Pd3InSn2 (P63/mmc)

This crystal was built from Ni3InSn2 (P6/mmm; itself a constructed crystal) by replacing Ni by Pd, then rearranging the In and Sn atoms into a pattern of space group P63/mmc.

Method
VASP relaxed the cell in r2SCAN, with PBE PAW potentials (Pd, In_d, Sn_d), a 450 eV cutoff, Gaussian smearing of 0.1 eV. That geometry also served for the hybrid HSE06 (VASP). A copy was also relaxed with PBEsol (VASP) and the machine-learned potential PET-OMAD-S.

Computing times, on virtual CPUs of a shared Intel Xeon server
Method | k-points | One run
r2SCAN (VASP) | 7×7×4 | not given
r2SCAN (GPAW) | 7×7×4 | 6.4 min on 8 CPUs
PBEsol (VASP) | 7×7×4 | not given
revTPSS (VASP) | 7×7×4 | not given
r2SCAN-L (VASP) | 7×7×4 | not given
HSE06 (VASP) | 6×6×4 | not given
PET-OMAD-S | n/a | under 1 s on 1 CPU
One run is the wall time to compute the 12-atom cell from scratch, at fixed geometry with those k-points, plus any analysis of its bands, orbitals and charges, which differs between methods. HSE06 (VASP) takes its exact exchange from every second k-point along each axis.

A machine-learned potential finds that this structure, once disturbed, distorts and gains at least 12 meV per atom. HSE06 tends to make a metal's bands too wide and its moments too large, so a GGA is often nearer to measurement. The density of states is a broadened average over interpolated bands, and can be 20% or more from the value at the Fermi level itself.

Properties
Property | r2SCAN | HSE06 | PBEsol | PET-OMAD-S
Formation energy (eV/atom) | −0.440 | n/a | −0.471 | −0.469
Volume per atom (Å³) | 20.52 | n/a | 20.04 | 19.94
Bulk modulus (GPa) | n/a | n/a | n/a | 111
Density of states within 0.4 eV of E_F (states/eV per atom) | 0.49 | 0.36 | 0.51 | n/a

It has no band gap in r2SCAN. It has none in HSE06 either.

Stability
At 0 K, PET-OMAD-S finds a vibration that is very soft or unstable. In r2SCAN another ordering, of space group P6/mmm, lies 58 meV/atom lower.

Structure
data_Pd3InSn2
_symmetry_space_group_name_H-M 'P63/mmc'
_symmetry_Int_Tables_number 194
_cell_length_a 5.627
_cell_length_b 5.627
_cell_length_c 8.978
_cell_angle_alpha 90
_cell_angle_beta 90
_cell_angle_gamma 120
loop_
_atom_site_label
_atom_site_fract_x
_atom_site_fract_y
_atom_site_fract_z
Pd1 0 0.5 0
Sn1 0 0 0
In1 0.3333 0.6667 0.25
Sn2 0.6667 0.3333 0.25